Relaxed structures from a DFT study of the gas-phase reaction Si(CH3)2(N(CH3)2)2 + cyclo[NHSiH2NHSiH2] → Si(CH3)2(N(CH3)2)(cyclo[NSiH2NHSiH2]) + HN(CH3)2; second reactant: a molecular model of a silazane ring of two Si, surface modeled: silicon nitride

They can include metastable forms and fragments. Learned potentials proposed many of the starting structures.

A free molecule (4 C, 17 H, 3 N and 3 Si atoms, singlet), relaxed in ωB97X-D3(BJ):
27
pbc="F F F"
C 2.83 0.051 0.283
H 3.469 0.545 -0.471
H 2.77 0.719 1.154
H 3.35 -0.877 0.598
N 1.511 -0.206 -0.259
C 1.542 -1.041 -1.448
H 1.997 -2.033 -1.254
H 2.124 -0.557 -2.253
H 0.522 -1.203 -1.828
Si 0.074 -0.207 0.702
C -0.436 -1.906 1.298
H -0.551 -2.604 0.453
H 0.312 -2.328 1.988
H -1.399 -1.866 1.834
C 0.323 0.92 2.169
H -0.635 1.022 2.704
H 0.637 1.928 1.855
H 1.064 0.53 2.885
N -1.174 0.369 -0.327
Si -2.888 0.207 -0.498
H -3.67 0.518 0.731
H -3.35 -1.126 -0.977
N -2.833 1.455 -1.695
H -3.516 1.868 -2.301
Si -1.113 1.613 -1.536
H -0.629 2.934 -1.052
H -0.332 1.275 -2.757

The products' complex (6 C, 24 H, 4 N and 3 Si atoms, singlet), relaxed in ωB97X-D3(BJ):
37
pbc="F F F"
C -0.218 1.885 1.996
H 0.074 1.957 3.054
H -1.113 1.251 1.935
H -0.459 2.895 1.623
N 0.874 1.267 1.24
C 2.141 1.97 1.441
H 2.495 1.79 2.468
H 2.894 1.579 0.745
H 2.036 3.059 1.289
Si -1.011 -0.551 -0.746
C -1.523 -1.952 -1.876
H -0.659 -2.547 -2.207
H -2.228 -2.638 -1.377
H -2.029 -1.552 -2.77
C -2.552 0.444 -0.361
H -2.341 1.44 0.053
H -3.175 0.576 -1.26
H -3.154 -0.108 0.379
N 0.118 0.527 -1.546
C -0.382 1.482 -2.523
H -0.595 1.016 -3.506
H 0.361 2.282 -2.694
H -1.306 1.955 -2.164
C 1.382 -0.07 -1.967
H 1.296 -0.596 -2.938
H 2.161 0.706 -2.076
H 1.728 -0.794 -1.215
N 0.967 -2.568 2.197
H 1.342 -3.067 2.981
Si -0.297 -2.874 1.114
H -1.616 -3.293 1.678
H -0.022 -3.822 -0.005
N -0.239 -1.196 0.634
H 0.639 1.256 0.242
Si 1.065 -0.821 1.783
H 0.904 -0.219 3.143
H 2.443 -0.668 1.235
